Relaxed surfaces of Cu2GeSe3 (Pnma)

Miller indices refer to the conventional cell with roughly a = 6.5 Å, b = 11.9 Å, c = 6.9 Å. A slab's termination, or an adsorbate's site, needn't be the most stable one. Unless it was free, the lattice is the bulk crystal's, which may come from another functional.

A (010) slab (8 Cu, 4 Ge and 12 Se atoms), relaxed in r2SCAN:
24
Lattice="6.5475 0 0 0 6.8531 0 0 0 24.0031" pbc="T T F"
Se 5.135 0.496 7.045
Se 1.861 2.931 7.045
Cu 0.772 0.961 7.718
Cu 4.046 2.466 7.718
Ge 1.21 3.95 9.048
Se 5.247 4.003 9.043
Se 1.973 6.277 9.043
Ge 4.484 6.33 9.048
Cu 1.017 0.642 10.864
Cu 4.29 2.784 10.864
Se 5.162 0.571 11.03
Se 1.888 2.855 11.03
Se 4.659 3.998 12.973
Se 1.385 6.282 12.973
Cu 2.257 4.069 13.139
Cu 5.531 6.211 13.139
Ge 2.064 0.523 14.955
Se 4.574 0.576 14.96
Se 1.301 2.85 14.96
Ge 5.338 2.903 14.955
Cu 2.502 4.388 16.285
Cu 5.776 5.892 16.285
Se 4.686 3.922 16.959
Se 1.413 6.357 16.959

A (100) slab (16 Cu, 8 Ge and 24 Se atoms), relaxed in r2SCAN:
48
Lattice="6.8531 0 0 0 11.8624 0 0 0 25.2079" pbc="T T F"
Ge 4.17 2.966 6.756
Se 2.921 8.897 7.391
Se 6.381 6.963 7.496
Se 6.381 10.831 7.496
Se 3.108 0.999 7.863
Se 3.108 4.932 7.863
Cu 0.782 0.851 8.051
Se 6.453 2.966 8.055
Cu 0.782 5.08 8.051
Ge 0.708 8.897 8.187
Cu 4.148 7.112 8.362
Cu 4.148 10.682 8.362
Cu 2.759 1.053 10.212
Cu 2.759 4.878 10.212
Ge 6.288 2.966 10.457
Se 3.983 6.927 10.797
Se 0.577 8.897 10.765
Se 3.983 10.867 10.797
Se 0.569 0.991 11.164
Se 3.938 2.966 11.17
Se 0.569 4.94 11.164
Ge 2.879 8.897 11.519
Cu 6.211 7.022 11.628
Cu 6.211 10.772 11.628
Cu 0.642 1.09 13.58
Cu 0.642 4.841 13.58
Ge 3.974 2.966 13.688
Se 6.284 6.922 14.044
Se 2.915 8.897 14.037
Se 6.284 10.871 14.044
Se 2.87 0.996 14.411
Se 6.277 2.966 14.443
Se 2.87 4.935 14.411
Ge 0.565 8.897 14.751
Cu 4.094 6.984 14.996
Cu 4.094 10.81 14.996
Cu 2.705 1.181 16.846
Cu 2.705 4.75 16.846
Ge 6.145 2.966 17.021
Cu 6.071 6.782 17.157
Se 0.4 8.897 17.153
Cu 6.071 11.012 17.157
Se 3.745 6.931 17.345
Se 3.745 10.863 17.345
Se 0.472 1.032 17.712
Se 0.472 4.899 17.712
Se 3.932 2.966 17.817
Ge 2.683 8.897 18.452

A (011) slab (16 Cu, 8 Ge and 24 Se atoms), relaxed in r2SCAN:
48
Lattice="6.5475 0 0 0 13.6997 0 0 0 24.0481" pbc="T T F"
Se 2.085 3.83 6.979
Se 5.283 6.158 6.967
Se 1.188 10.68 6.979
Se 4.538 13.008 6.967
Cu 0.893 5.68 7.717
Cu 2.38 12.53 7.717
Ge 4.148 4.362 7.882
Ge 5.673 11.212 7.882
Cu 5.562 0.098 8.964
Se 5.299 2.688 9.031
Cu 1.108 3.077 8.996
Cu 4.259 6.948 8.964
Se 4.522 9.538 9.031
Cu 2.165 9.927 8.996
Se 1.371 0.541 9.065
Se 1.903 7.391 9.065
Cu 4.285 3.996 10.74
Cu 5.536 10.846 10.74
Se 5.296 6.22 11.041
Ge 1.257 6.252 11.027
Ge 2.016 13.101 11.027
Se 4.525 13.07 11.041
Se 1.909 3.981 11.089
Se 1.365 10.831 11.089
Se 1.251 0.623 13.007
Ge 5.29 0.592 13.021
Se 4.638 2.862 12.96
Ge 4.531 7.442 13.021
Se 2.022 7.473 13.007
Se 5.183 9.712 12.96
Cu 2.262 2.847 13.308
Cu 1.011 9.697 13.308
Se 1.249 4.155 15.017
Se 5.176 6.302 14.983
Se 2.025 11.005 15.017
Se 4.645 13.152 14.983
Cu 5.439 3.766 15.052
Cu 0.985 6.745 15.084
Cu 4.382 10.616 15.052
Cu 2.288 13.595 15.084
Ge 2.4 2.481 16.166
Ge 0.874 9.331 16.166
Cu 5.654 1.163 16.331
Cu 4.167 8.013 16.331
Se 1.264 0.685 17.081
Se 4.462 3.013 17.069
Se 2.009 7.535 17.081
Se 5.359 9.863 17.069
